Relaxed point defects in KYO2 (P63/mmc)

Each is one defect in a periodic cell, named by the atoms that it adds and removes. Nearby atoms may have rearranged, and its site needn't be the most stable one. Unless it was free, the lattice is the bulk crystal's, which may come from another functional.

O in place of one Y atom (K18O37Y17, charge -1), loosely relaxed in r2SCAN:
72
Lattice="10.3545 0 0 5.1772 8.9672 0 0 0 12.4228" pbc="T T T"
Y 11.974 2.815 0.003
Y 8.647 2.916 0.025
Y 5.18 2.97 0.012
Y 13.672 5.772 0.012
Y 10.317 5.964 0.002
Y 6.908 0.048 0.165
O 4.978 7.1 1.012
O 6.83 4.082 1.121
O 5.178 0.991 1.171
O 3.465 3.972 1.195
O 10.351 3.974 1.184
O 12.073 6.912 1.195
O 8.579 6.951 1.164
O 1.971 1.085 1.276
O 8.334 1.181 1.356
K 10.342 1.894 2.999
K 6.855 8.051 3.005
K 3.502 2.021 3.124
K 12.053 4.929 3.108
K 5.164 5.018 3.108
K 8.599 4.955 3.057
K 10.318 7.976 3.106
K 13.77 8.067 3.073
K 6.794 2.091 3.154
O 5.167 6.991 5.032
O 8.627 6.989 5.044
O 1.735 0.999 5.076
O 5.183 1.002 5.105
O 8.624 0.996 5.083
O 3.468 3.999 5.081
O 6.879 4.001 5.07
O 10.358 3.983 5.054
O 12.091 6.988 5.056
Y 0.007 0.013 6.214
Y 3.451 0.006 6.225
Y 6.911 0.01 6.231
Y 8.631 2.991 6.199
Y 12.077 2.987 6.213
Y 6.905 5.992 6.197
Y 10.359 5.981 6.174
Y 13.812 5.99 6.214
Y 5.177 2.997 6.252
O 8.626 4.985 7.319
O 12.08 5.002 7.348
O 6.904 7.967 7.345
O 3.446 1.996 7.373
O 6.914 2 7.386
O 10.35 2.001 7.351
O 5.181 5.003 7.378
O 10.378 7.96 7.352
O 13.824 7.973 7.394
K 3.42 3.949 9.325
K 6.92 3.964 9.327
K 10.348 4.043 9.306
K 8.795 6.911 9.261
K 12.119 6.973 9.316
K 1.666 0.945 9.42
K 5.161 0.955 9.373
K 8.708 1.003 9.42
K 5.27 7.017 9.379
O 7.292 7.815 11.045
O 10.308 2.247 11.145
O 3.447 2 11.249
O 5.114 4.972 11.249
O 12.049 4.985 11.245
O 6.891 1.944 11.27
O 8.603 4.977 11.268
O 10.487 7.944 11.303
O 13.933 7.872 11.447
O 4.9 7.98 12.196
Y 6.926 6.025 12.268
Y 8.571 8.961 12.409

O in place of one Y atom (K18O37Y17, charge -3), loosely relaxed in r2SCAN:
72
Lattice="10.3545 0 0 5.1772 8.9672 0 0 0 12.4228" pbc="T T T"
Y 5.136 2.962 0.011
O 1.212 0.691 0.663
O 5.155 0.98 1.121
O 3.434 3.974 1.121
O 6.854 3.959 1.128
O 10.327 3.951 1.203
O 12.035 6.946 1.198
O 8.585 6.967 1.199
O 8.326 1.12 1.273
O 5.135 6.647 1.272
O 2.207 1.281 1.614
K 10.321 1.868 2.942
K 6.766 8.015 2.927
K 13.861 8.003 2.925
K 12.094 4.932 3.029
K 8.573 4.953 3.033
K 10.317 8.003 3.03
K 6.839 2.022 3.082
K 5.171 4.913 3.088
K 3.702 2.136 3.208
O 10.345 3.967 5.035
O 8.611 6.976 5.035
O 12.078 6.976 5.035
O 1.727 1.002 5.069
O 5.18 1.003 5.108
O 8.619 0.993 5.058
O 3.457 3.985 5.109
O 6.879 3.972 5.087
O 5.165 6.973 5.058
Y 10.345 5.973 6.137
Y 10.349 0 6.193
Y 8.625 2.975 6.197
Y 12.066 2.976 6.209
Y 6.889 5.986 6.189
Y 13.8 5.987 6.2
Y 8.607 8.963 6.201
Y 12.084 8.961 6.201
Y 5.177 2.989 6.279
O 10.342 1.99 7.329
O 8.621 4.981 7.296
O 12.061 4.987 7.309
O 6.892 7.964 7.327
O 10.346 7.954 7.308
O 13.801 7.969 7.334
O 3.435 1.982 7.371
O 6.906 1.983 7.369
O 5.171 4.992 7.365
K 10.322 4.088 9.289
K 8.703 6.896 9.292
K 11.981 6.917 9.311
K 5.142 0.943 9.368
K 8.681 0.934 9.45
K 3.387 3.98 9.362
K 6.921 3.997 9.372
K 5.149 7.047 9.449
K 1.585 0.914 9.48
O 10.287 2.329 11.055
O 7.159 7.744 11.051
O 13.512 7.8 11.112
O 3.397 1.962 11.223
O 6.858 1.97 11.192
O 5.134 4.946 11.19
O 12.023 4.944 11.276
O 8.608 4.967 11.284
O 10.295 7.935 11.279
Y 8.628 2.898 12.397
Y 11.985 2.909 12.391
Y 10.314 5.947 12.405
Y 6.824 6.025 12.388
Y 13.81 6.019 12.412
Y 8.516 8.922 12.386
Y 12.119 8.948 12.413

O in place of one Y atom (K18O37Y17, charge -5), loosely relaxed in r2SCAN:
72
Lattice="10.3545 0 0 5.1772 8.9672 0 0 0 12.4228" pbc="T T T"
Y 3.119 0.01 0.045
Y 5.112 3.032 0.01
Y 6.722 6.266 0.042
O 6.475 8.221 0.685
O 3.408 4.009 1.063
O 5.142 1.054 1.152
O 6.837 3.983 1.154
O 10.291 4.01 1.201
O 12.027 7.017 1.199
O 8.315 1.177 1.267
O 8.751 6.9 1.279
O 2.06 1.548 1.464
O 4.87 6.411 1.462
K 10.346 1.841 2.86
K 13.932 8.051 2.859
K 8.576 4.949 3.004
K 12.123 4.956 2.967
K 6.85 8.003 3.046
K 10.355 8.03 3.002
K 6.833 2.031 3.072
K 3.642 2.111 3.133
K 5.168 4.758 3.132
O 10.359 3.974 5.046
O 12.092 6.976 5.047
O 1.737 1.002 5.096
O 5.186 1.012 5.12
O 8.63 0.996 5.074
O 3.456 3.981 5.131
O 6.895 3.968 5.119
O 5.179 6.962 5.095
O 8.628 6.975 5.065
Y 10.361 5.973 6.132
Y 6.918 0.001 6.198
Y 8.636 2.976 6.199
Y 12.072 2.979 6.199
Y 6.902 5.982 6.215
Y 13.811 5.989 6.196
Y 5.18 8.964 6.196
Y 8.622 8.964 6.216
Y 5.183 2.986 6.29
O 10.35 1.989 7.329
O 8.643 4.967 7.29
O 12.066 4.99 7.312
O 6.903 7.969 7.298
O 10.374 7.964 7.289
O 13.806 7.975 7.329
O 3.44 1.988 7.365
O 6.916 1.985 7.366
O 5.174 4.993 7.365
K 10.341 4.046 9.331
K 8.895 6.821 9.277
K 12.019 6.956 9.328
K 5.079 0.939 9.431
K 3.388 4.018 9.377
K 6.904 4.103 9.433
K 1.607 0.939 9.465
K 8.67 0.973 9.485
K 5.163 7.103 9.463
O 7.291 7.739 10.744
O 10.284 2.283 11.107
O 13.517 7.887 11.107
O 3.367 2.032 11.171
O 6.83 2.033 11.165
O 5.095 5.03 11.166
O 12.01 5.025 11.206
O 8.625 4.979 11.254
O 10.35 7.977 11.258
Y 6.897 0.026 12.406
Y 8.603 2.98 12.404
Y 11.997 2.989 12.408
Y 10.271 6.023 12.39
Y 13.765 6.049 12.409

O in place of one Y atom (K18O37Y17, charge -2, atomic moments summing to 0.8 μB), loosely relaxed in r2SCAN:
72
Lattice="10.3545 0 0 5.1772 8.9672 0 0 0 12.4228" pbc="T T T"
Y 3.391 0.028 0.025
Y 6.953 0.027 0.025
Y 8.668 2.916 0
Y 12.028 2.919 0.001
Y 5.174 3 0.005
O 5.17 7.576 0.321
O 5.172 1.007 1.14
O 3.466 4.017 1.128
O 6.879 4.02 1.129
O 10.348 4.004 1.191
O 8.602 6.969 1.185
O 12.097 6.969 1.185
O 1.99 1.161 1.292
O 8.351 1.161 1.296
O 5.173 6.695 1.491
K 10.349 1.901 2.955
K 12.101 4.964 3.049
K 6.886 8.069 3.026
K 13.813 8.069 3.023
K 3.519 2.052 3.108
K 6.822 2.054 3.108
K 8.597 4.965 3.052
K 10.349 8.002 3.06
K 5.17 4.872 3.156
O 10.35 3.986 5.039
O 8.616 6.993 5.038
O 12.084 6.993 5.038
O 1.724 1.004 5.067
O 5.173 1.011 5.092
O 8.621 1.003 5.068
O 3.459 3.992 5.089
O 6.886 3.992 5.089
O 5.173 6.981 5.055
Y 3.436 0.013 6.212
Y 6.909 0.012 6.213
Y 10.35 0.01 6.208
Y 8.63 2.988 6.199
Y 12.069 2.988 6.198
Y 6.894 5.997 6.208
Y 10.35 5.985 6.15
Y 13.804 5.996 6.207
Y 5.172 2.994 6.259
O 10.35 2.003 7.341
O 8.631 4.993 7.317
O 12.068 4.992 7.317
O 6.897 7.977 7.349
O 10.349 7.97 7.318
O 13.804 7.976 7.349
O 3.438 1.998 7.371
O 6.906 1.998 7.371
O 5.172 5.001 7.372
K 3.42 3.988 9.342
K 6.926 3.988 9.342
K 10.351 4.068 9.31
K 8.716 6.94 9.273
K 11.983 6.942 9.271
K 1.645 0.977 9.436
K 5.172 0.965 9.372
K 8.698 0.976 9.435
K 5.173 7.069 9.446
O 10.347 2.289 11.132
O 7.199 7.829 11.075
O 13.501 7.828 11.075
O 3.447 2 11.227
O 6.895 1.997 11.225
O 5.171 4.971 11.225
O 8.622 5.011 11.267
O 12.076 5.013 11.265
O 10.35 7.963 11.284
Y 6.922 5.993 12.354
Y 10.347 5.991 12.415
Y 13.773 5.992 12.357

O in place of one Y atom (K18O37Y17, charge -4, atomic moments summing to 0.9 μB), loosely relaxed in r2SCAN:
72
Lattice="10.3545 0 0 5.1772 8.9672 0 0 0 12.4228" pbc="T T T"
Y 6.927 0.021 0.011
Y 12.001 2.947 0.033
Y 5.134 3.017 0.02
Y 8.621 2.958 0.013
Y 13.797 6.062 0.027
O 5.14 1.042 1.147
O 3.425 4 1.12
O 6.843 3.993 1.15
O 10.306 4.018 1.235
O 8.623 6.979 1.219
O 12.028 6.999 1.232
O 8.343 1.159 1.309
O 2.028 1.344 1.443
O 5.029 6.542 1.43
K 6.681 8.101 2.786
K 10.325 1.939 2.967
K 8.542 4.999 3.027
K 12.108 4.962 3.026
K 10.297 8.034 3.027
K 13.839 8.019 2.964
K 6.82 2.039 3.098
K 3.593 2.092 3.139
K 5.161 4.818 3.137
O 8.622 6.978 5.049
O 1.723 1.01 5.089
O 5.181 1.014 5.116
O 8.628 0.996 5.08
O 3.451 3.985 5.136
O 6.89 3.972 5.114
O 10.355 3.971 5.052
O 5.165 6.97 5.087
O 12.091 6.981 5.051
Y 10.357 5.976 6.13
Y 6.913 0.006 6.214
Y 8.628 2.977 6.214
Y 12.071 2.978 6.225
Y 6.896 5.993 6.201
Y 13.809 5.99 6.221
Y 5.182 8.965 6.206
Y 8.611 8.966 6.204
Y 5.177 2.989 6.29
O 8.638 4.971 7.293
O 12.058 4.995 7.33
O 6.906 7.967 7.316
O 10.368 7.966 7.294
O 13.804 7.976 7.35
O 3.437 1.986 7.38
O 6.909 1.988 7.385
O 10.347 1.99 7.351
O 5.174 4.998 7.379
K 8.952 6.788 9.227
K 10.354 4.04 9.341
K 12.031 6.948 9.34
K 5.118 0.946 9.407
K 3.393 4.015 9.396
K 6.918 4.068 9.409
K 1.59 0.913 9.51
K 8.685 0.964 9.504
K 5.171 7.115 9.491
O 7.406 7.659 10.742
O 10.302 2.312 11.143
O 13.506 7.856 11.141
O 3.389 2.013 11.201
O 6.855 2.02 11.205
O 5.126 5.021 11.2
O 8.617 4.975 11.301
O 12.024 5.012 11.272
O 10.35 7.981 11.298
Y 3.253 0.016 12.406
Y 10.297 6.006 12.412
Y 6.784 6.158 12.403
O 6.314 8.334 12.369

K in place of one O atom (K19O35Y18, charge +1), relaxed in r2SCAN:
72
Lattice="10.3545 0 0 5.1772 8.9672 0 0 0 12.4228" pbc="T T T"
Y 3.405 0.021 0.024
Y 6.86 0.015 0.013
Y 12.032 3.023 0.028
Y 6.843 5.997 0.016
Y 10.307 6.004 0.007
Y 8.577 3.01 0.057
O 1.684 1.015 1.141
O 5.126 1.014 1.136
O 3.405 4.007 1.132
O 5.126 7.001 1.13
O 8.585 7.004 1.142
O 12.03 6.993 1.127
O 8.577 0.988 1.167
O 6.831 4.017 1.168
O 10.329 4.027 1.172
K 3.419 2.015 3.074
K 6.85 2.002 3.088
K 10.312 2 3.1
K 5.122 5.007 3.068
K 8.591 5.012 3.086
K 12.047 5.024 3.08
K 6.852 7.989 3.075
K 10.324 7.984 3.088
K 13.759 7.978 3.084
O 1.675 1.021 5.049
O 5.137 1.008 5.029
O 3.428 4.01 5.022
O 6.844 4.002 5.001
O 10.333 4 5.036
O 5.127 6.983 5.022
O 8.597 6.998 5.019
O 12.035 6.992 5.048
O 8.609 1 5.051
Y 3.417 0.015 6.128
Y 8.558 3.025 6.123
Y 12.092 3.047 6.107
Y 6.872 0.013 6.176
Y 5.144 3.007 6.171
Y 6.858 5.989 6.152
Y 10.316 5.999 6.178
Y 13.767 5.999 6.196
Y 15.497 8.925 6.154
O 6.877 2.027 7.287
O 5.155 4.998 7.334
O 8.568 4.979 7.275
O 12.046 4.996 7.337
O 6.881 7.964 7.337
O 13.756 7.975 7.336
O 3.423 2.007 7.357
O 10.285 7.997 7.384
K 3.247 0.076 9.272
K 5.628 1.154 9.306
K 1.272 1.77 9.282
K 6.832 3.942 9.293
K 3.465 4.064 9.291
K 10.27 4.257 9.336
K 8.399 6.461 9.308
K 5.122 7.038 9.292
K 12.04 6.993 9.299
K 8.596 0.948 9.355
O 3.406 2.007 11.218
O 5.146 5.003 11.249
O 6.865 7.994 11.229
O 10.279 7.996 11.208
O 6.887 2.03 11.315
O 10.259 2.044 11.336
O 8.569 4.965 11.324
O 12.028 4.99 11.253
O 13.751 7.992 11.262
Y 10.307 0.023 12.416
Y 5.129 3.015 12.419
Y 13.761 6 12.397

K in place of one O atom (K19O35Y18, charge +3), loosely relaxed in r2SCAN:
72
Lattice="10.3545 0 0 5.1772 8.9672 0 0 0 12.4228" pbc="T T T"
Y 5.179 2.997 0.019
Y 3.46 5.974 0.018
Y 6.896 5.974 0.021
Y 10.356 6.002 0.066
Y 8.651 8.955 0.068
Y 12.062 8.956 0.064
O 1.699 1.013 1.106
O 8.658 1.013 1.105
O 3.421 3.968 1.149
O 6.939 3.966 1.15
O 10.357 3.953 1.105
O 5.178 7.014 1.149
O 5.18 0.987 1.201
O 8.639 6.979 1.203
O 12.074 6.98 1.2
K 3.47 1.977 3.036
K 6.885 1.976 3.038
K 10.353 1.992 3.011
K 8.635 5.004 3.039
K 12.076 5.005 3.036
K 6.926 7.963 3.038
K 13.783 7.963 3.037
K 5.178 4.981 3.051
K 10.355 7.97 3.155
O 3.523 4.027 4.995
O 6.832 4.027 4.999
O 5.177 6.892 4.996
O 1.662 1.033 5.12
O 5.174 1.012 5.129
O 8.686 1.031 5.118
O 10.352 3.913 5.122
O 8.615 6.968 5.129
O 12.092 6.966 5.129
Y 1.911 3.098 5.945
Y 5.174 8.752 5.948
Y 8.441 3.094 5.952
Y 3.449 0 6.227
Y 6.899 0 6.225
Y 5.176 2.986 6.25
Y 10.352 5.977 6.227
Y 13.802 5.98 6.249
Y 6.905 5.98 6.25
O 3.356 2.042 7.334
O 6.99 2.039 7.335
O 8.631 4.881 7.334
O 12.075 4.878 7.333
O 6.814 8.027 7.334
O 13.889 8.026 7.333
O 5.176 4.982 7.357
O 10.352 7.97 7.395
K 10.379 1.992 8.217
K 5.183 1.031 9.364
K 3.463 3.992 9.354
K 6.893 3.992 9.355
K 5.178 6.963 9.354
K 8.601 6.955 9.366
K 12.11 6.96 9.365
K 2.163 0.744 9.515
K 8.215 0.759 9.51
K 10.353 4.476 9.513
O 10.36 1.993 10.942
O 3.488 1.983 11.295
O 6.871 1.983 11.294
O 5.178 4.981 11.296
O 8.62 5.016 11.295
O 12.09 5.016 11.293
O 6.929 7.944 11.296
O 13.782 7.947 11.293
O 10.354 7.971 11.27
Y 1.739 2.996 12.385
Y 8.619 2.995 12.385
Y 5.179 8.954 12.385

K in place of one O atom (K19O35Y18, charge -1), relaxed in r2SCAN:
72
Lattice="10.3545 0 0 5.1772 8.9672 0 0 0 12.4228" pbc="T T T"
Y 1.728 2.931 0.047
Y 6.883 5.918 0.032
Y 10.343 5.937 0.038
Y 5.166 8.913 0.043
Y 8.626 8.915 0.004
Y 12.071 8.925 0.005
O 5.168 0.951 1.142
O 3.45 3.946 1.15
O 1.739 0.948 1.172
O 8.598 0.959 1.161
O 6.9 3.926 1.151
O 10.351 3.948 1.151
O 5.155 6.911 1.182
O 8.63 6.939 1.162
O 12.074 6.936 1.155
K 3.473 1.951 3.087
K 6.891 1.965 3.097
K 10.322 1.975 3.117
K 5.161 4.935 3.069
K 8.603 4.929 3.081
K 12.085 4.97 3.081
K 6.894 7.944 3.084
K 13.777 7.948 3.094
K 10.353 7.966 3.089
O 1.729 0.972 5.026
O 5.159 0.965 5.034
O 3.441 3.965 4.993
O 6.864 3.951 4.991
O 10.337 3.973 5.029
O 5.136 6.95 4.969
O 8.622 6.976 4.985
O 12.065 6.96 5.009
O 8.598 0.994 5.07
Y 1.748 2.984 6.111
Y 6.863 5.952 6.119
Y 10.327 5.969 6.113
Y 5.16 8.908 6.14
Y 5.162 2.965 6.185
Y 8.578 3.016 6.215
Y 13.788 5.955 6.166
Y 8.607 8.941 6.173
Y 12.065 8.955 6.186
O 6.842 1.953 7.337
O 5.167 4.965 7.313
O 8.558 5.069 7.271
O 6.869 7.899 7.289
O 13.791 7.928 7.307
O 3.42 1.987 7.358
O 12.084 4.966 7.356
O 10.322 7.907 7.382
K 10.241 5.388 9.248
K 1.998 0.598 9.337
K 5.182 0.965 9.302
K 8.594 0.972 9.342
K 11.227 2.985 9.285
K 6.972 3.909 9.276
K 3.607 4.007 9.29
K 5.141 6.968 9.28
K 8.224 7.032 9.293
K 12.286 7.199 9.3
O 12.074 4.926 11.236
O 10.344 7.879 11.225
O 3.438 1.943 11.262
O 6.881 1.932 11.264
O 10.366 1.873 11.344
O 5.18 4.946 11.265
O 8.607 4.966 11.288
O 6.857 7.89 11.311
O 13.807 7.92 11.295
Y 5.176 2.939 12.405
Y 8.627 2.943 12.384
Y 3.447 5.926 12.418

K in place of one O atom (K19O35Y18, charge +2, atomic moments summing to 0.5 μB), loosely relaxed in r2SCAN:
72
Lattice="10.3545 0 0 5.1772 8.9672 0 0 0 12.4228" pbc="T T T"
Y 3.401 0.026 0.022
Y 6.857 0.019 0.014
Y 12.036 3.028 0.018
Y 6.842 6.002 0.011
Y 10.308 6.011 0.012
Y 8.578 3.014 0.062
O 1.679 1.022 1.134
O 5.121 1.021 1.133
O 3.407 4.012 1.125
O 5.126 7.005 1.127
O 8.582 7.01 1.142
O 12.031 6.999 1.13
O 8.582 0.993 1.163
O 6.827 4.021 1.163
O 10.331 4.026 1.167
K 3.421 2.017 3.051
K 6.841 2.001 3.063
K 10.315 2.005 3.078
K 5.121 5.009 3.074
K 8.592 5.024 3.065
K 12.046 5.032 3.059
K 6.859 7.988 3.055
K 10.321 7.987 3.085
K 13.752 7.976 3.061
O 3.422 4.01 5.035
O 6.857 4.003 5.015
O 5.132 6.992 5.04
O 8.591 6.992 5.048
O 1.655 1.032 5.078
O 5.137 1.016 5.05
O 8.622 1.007 5.067
O 10.335 3.981 5.063
O 12.041 6.988 5.076
Y 3.417 0.015 6.14
Y 8.526 3.042 6.069
Y 1.771 3.064 6.078
Y 5.136 8.89 6.109
Y 6.868 0.012 6.183
Y 5.145 3.002 6.191
Y 6.865 5.994 6.178
Y 10.317 5.999 6.193
Y 13.761 6.003 6.224
O 6.912 2.04 7.291
O 8.578 4.94 7.286
O 5.155 4.997 7.329
O 12.039 4.962 7.342
O 6.854 7.997 7.35
O 13.781 8.001 7.34
O 3.397 2.016 7.353
O 10.288 8 7.381
K 1.241 1.657 9.217
K 3.299 0.055 9.301
K 5.64 1.185 9.308
K 6.815 3.958 9.316
K 3.452 4.055 9.308
K 8.407 6.441 9.311
K 5.117 7.018 9.311
K 12.032 6.994 9.316
K 8.599 0.952 9.379
K 10.287 4.207 9.384
O 3.39 2.009 11.195
O 5.144 5.006 11.248
O 12.022 5 11.247
O 6.862 8.002 11.215
O 10.281 8.002 11.209
O 13.748 8.005 11.249
O 6.897 2.033 11.307
O 10.263 2.05 11.286
O 8.576 4.963 11.319
Y 10.307 0.023 12.416
Y 5.125 3.019 12.413
Y 13.758 6.007 12.394

K in place of one Y atom (K19O36Y17, charge -2), loosely relaxed in r2SCAN:
72
Lattice="10.3545 0 0 5.1772 8.9672 0 0 0 12.4228" pbc="T T T"
Y 3.424 0.005 0.003
Y 6.93 0 -0.001
K 10.353 0.001 0.001
Y 1.713 2.963 0.002
Y 8.642 2.963 -0.001
Y 3.466 6 0.002
Y 6.885 5.998 0.003
Y 10.356 5.978 0.011
O 5.179 1.011 1.14
O 3.461 3.978 1.141
O 6.891 3.975 1.14
O 10.354 3.991 1.202
O 8.632 6.973 1.2
O 12.078 6.973 1.202
O 1.951 1.127 1.275
O 8.399 1.129 1.274
O 5.176 6.712 1.274
K 10.353 1.954 3.033
K 6.868 7.989 3.033
K 13.837 7.989 3.035
K 3.509 2.025 3.099
K 6.843 2.026 3.103
K 5.177 4.913 3.098
K 8.603 4.968 3.066
K 12.103 4.967 3.067
K 10.353 7.998 3.065
O 1.726 0.996 5.074
O 5.175 1 5.09
O 8.629 0.996 5.073
O 3.455 3.982 5.089
O 6.9 3.984 5.09
O 10.353 3.979 5.054
O 5.177 6.974 5.073
O 8.623 6.978 5.051
O 12.084 6.978 5.054
Y -0.001 -0.001 6.211
Y 6.908 0.001 6.211
Y 5.178 2.989 6.24
Y 8.63 2.983 6.211
Y 12.076 2.985 6.212
Y 6.902 5.984 6.211
Y 10.352 5.978 6.182
Y 13.807 5.982 6.21
Y 8.623 8.964 6.213
O 8.632 4.982 7.334
O 12.075 4.984 7.334
O 10.355 7.966 7.335
O 3.445 1.989 7.369
O 6.908 1.989 7.371
O 10.354 1.992 7.352
O 5.177 4.988 7.369
O 6.901 7.971 7.352
O 13.805 7.97 7.351
K 10.354 4.053 9.324
K 8.688 6.94 9.322
K 12.021 6.941 9.325
K 1.693 0.977 9.39
K 5.177 0.969 9.356
K 8.661 0.977 9.394
K 3.427 4 9.354
K 6.927 3.999 9.356
K 5.178 7.014 9.391
O 10.355 2.257 11.149
O 3.454 1.996 11.217
O 6.896 1.995 11.22
O 5.176 4.976 11.217
O 7.133 7.837 11.152
O 13.577 7.837 11.151
O 8.639 4.99 11.285
O 12.068 4.987 11.284
O 10.351 7.958 11.284
Y 5.173 2.991 12.414

K in place of one Y atom (K19O36Y17, charge -1, atomic moments summing to 0.8 μB), loosely relaxed in r2SCAN:
72
Lattice="10.3545 0 0 5.1772 8.9672 0 0 0 12.4228" pbc="T T T"
K -0.001 0 0.002
Y 6.899 0 0
Y 8.627 2.991 0.002
Y 12.081 2.992 0.004
Y 6.904 5.976 0
Y 10.357 5.98 0.009
Y 13.803 5.975 0
Y 8.63 8.966 0.002
O 5.176 1.003 1.143
O 3.458 3.981 1.145
O 6.892 3.98 1.147
O 10.353 3.991 1.186
O 8.632 6.972 1.186
O 12.08 6.975 1.187
O 1.937 1.119 1.258
O 8.414 1.125 1.261
O 5.18 6.723 1.261
K 3.499 2.02 3.117
K 6.85 2.02 3.12
K 10.354 1.968 3.06
K 5.175 4.921 3.121
K 8.61 4.971 3.09
K 12.095 4.971 3.087
K 6.881 7.984 3.061
K 10.353 7.989 3.087
K 13.827 7.983 3.064
O 1.726 0.997 5.067
O 5.176 1.004 5.082
O 8.628 0.997 5.066
O 3.457 3.981 5.082
O 6.896 3.981 5.082
O 10.354 3.976 5.051
O 5.177 6.974 5.066
O 8.621 6.979 5.051
O 12.087 6.979 5.05
Y -0.001 0 6.211
Y 3.449 0.001 6.211
Y 6.905 0.001 6.21
Y 1.725 2.986 6.212
Y 5.176 2.989 6.245
Y 8.628 2.986 6.211
Y 3.452 5.979 6.21
Y 6.9 5.979 6.21
Y 10.354 5.978 6.177
O 8.634 4.985 7.34
O 12.073 4.986 7.34
O 10.354 7.963 7.34
O 3.444 1.988 7.374
O 6.909 1.988 7.374
O 10.354 1.993 7.356
O 5.176 4.99 7.373
O 6.903 7.969 7.355
O 13.804 7.97 7.355
K 5.177 0.977 9.337
K 3.435 3.996 9.336
K 6.92 3.996 9.335
K 10.356 4.046 9.302
K 8.68 6.946 9.304
K 12.031 6.947 9.306
K 1.703 0.983 9.359
K 8.649 0.983 9.362
K 5.176 6.999 9.363
O 3.449 1.993 11.238
O 6.898 1.995 11.238
O 10.35 2.244 11.163
O 5.176 4.977 11.239
O 7.116 7.842 11.163
O 13.593 7.847 11.167
O 8.638 4.987 11.277
O 12.072 4.985 11.279
O 10.354 7.963 11.281
Y 5.173 2.987 12.417

Y in place of one O atom (K18O35Y19, charge +1, atomic moments summing to 1.5 μB), loosely relaxed in r2SCAN:
72
Lattice="10.3545 0 0 5.1772 8.9672 0 0 0 12.4228" pbc="T T T"
Y 5.113 3.034 0.014
Y 8.548 3.039 0.018
Y 15.415 8.959 0.069
O 1.646 1.034 1.105
O 5.098 1.026 1.121
O 8.571 1.025 1.149
O 3.382 4.011 1.124
O 10.314 4.014 1.113
O 6.841 4.066 1.133
O 5.139 6.999 1.12
O 8.534 7.03 1.076
O 12.003 7.006 1.129
K 10.323 7.979 3.05
K 3.388 2.021 3.068
K 6.881 2.008 3.071
K 5.145 5.025 3.08
K 8.623 5.019 3.074
K 12.042 4.982 3.099
K 6.85 8.003 3.098
K 13.776 7.996 3.133
K 10.347 2.003 3.159
O 5.188 0.985 4.942
O 3.442 3.987 5.007
O 6.943 4.01 4.972
O 8.63 6.983 4.984
O 12.055 6.981 4.993
O 1.687 1.015 5.107
O 8.668 1 5.102
O 10.387 3.95 5.092
O 5.182 7.002 5.058
Y 3.468 0.012 6.055
Y 5.199 3.014 6.09
Y 8.595 3.021 6.15
Y 1.802 2.997 6.249
Y 6.906 5.998 6.161
Y 10.364 5.978 6.155
Y 13.794 5.979 6.152
Y 12.067 8.965 6.155
Y 5.164 8.923 6.307
O 3.605 1.986 7.241
O 6.904 2.029 7.252
O 5.195 4.968 7.296
O 8.623 4.983 7.284
O 12.084 5.028 7.311
O 13.709 7.903 7.297
O 10.314 7.997 7.342
O 6.962 7.952 7.38
K 3.383 0.195 9.087
K 6.958 4.089 9.247
K 8.23 0.764 9.286
K 5.496 1.638 9.297
K 3.351 4.005 9.269
K 10.384 4.134 9.281
K 8.625 6.558 9.284
K 5.036 6.876 9.27
K 12.003 6.979 9.267
Y 0.874 1.058 9.633
O 6.803 8.177 11.068
O 3.421 2.018 11.229
O 10.236 2.023 11.218
O 10.27 8.023 11.197
O 6.865 2.056 11.336
O 5.127 4.998 11.257
O 8.557 4.997 11.291
O 12.012 5.036 11.271
O 13.715 7.983 11.309
Y 6.818 0.025 12.418
Y 3.383 0.058 12.396
Y 12.042 3.047 12.404
Y 6.834 5.997 12.394
Y 10.293 6.021 12.412
Y 13.724 6.008 12.398

Y in place of one O atom (K18O35Y19, charge +5), loosely relaxed in r2SCAN:
72
Lattice="10.3545 0 0 5.1772 8.9672 0 0 0 12.4228" pbc="T T T"
Y 5.207 2.984 0.044
Y 10.377 5.966 0.021
Y 12.108 8.954 0.021
Y 8.534 3.041 0.13
Y 6.919 5.955 0.055
Y 8.701 8.927 0.193
O 10.414 3.89 1.034
O 1.696 1.02 1.078
O 8.724 0.992 1.065
O 3.419 3.964 1.116
O 12.087 6.974 1.14
O 5.23 0.97 1.238
O 8.675 6.948 1.247
O 5.175 7.009 1.159
O 6.946 3.956 1.257
K 12.039 5.053 2.934
K 3.463 2.023 3.007
K 10.317 1.994 2.958
K 5.136 5.009 3.045
K 13.72 7.961 3.003
K 6.837 1.968 3.098
K 8.599 5.047 3.085
K 6.867 7.968 3.057
K 10.359 7.959 3.138
O 10.194 4.043 5.013
O 3.493 4.104 4.958
O 5.085 6.92 5.029
O 8.518 1.049 5.084
O 6.748 4.061 5.071
O 5.001 1.071 5.16
O 11.967 6.99 5.161
O 8.435 7.068 5.182
O 1.413 1.189 5.409
Y 12.092 3.309 5.728
Y 15.283 8.792 5.933
Y 8.373 3.104 6.021
Y 3.376 0.037 6.216
Y 6.771 0.036 6.237
Y 6.775 5.946 6.235
Y 10.214 6.031 6.23
Y 5.077 3.045 6.278
Y 13.687 6.019 6.275
O 6.859 2.071 7.308
O 11.931 4.837 7.292
O 8.509 4.939 7.311
O 13.736 8.042 7.326
O 5.072 5.035 7.374
O 10.185 8.026 7.401
O 3.173 2.083 7.477
O 6.625 8.45 7.581
Y 1.229 1.536 8.18
K 8.539 0.908 9.435
K 5.518 1.109 9.382
K 3.464 4.042 9.405
K 6.855 3.987 9.395
K 10.328 4.239 9.446
K 8.618 6.609 9.374
K 5.16 7.001 9.397
K 12.054 6.992 9.371
K 2.983 0.248 9.755
O 10.991 1.791 10.153
O 12.093 5.006 11.246
O 6.975 2.005 11.318
O 8.628 4.929 11.336
O 5.213 4.968 11.332
O 10.314 7.983 11.265
O 13.813 7.966 11.254
O 3.61 1.985 11.355
O 6.96 7.852 11.382
Y 1.838 2.981 12.309
Y 3.46 5.97 12.401
Y 5.231 8.849 12.393
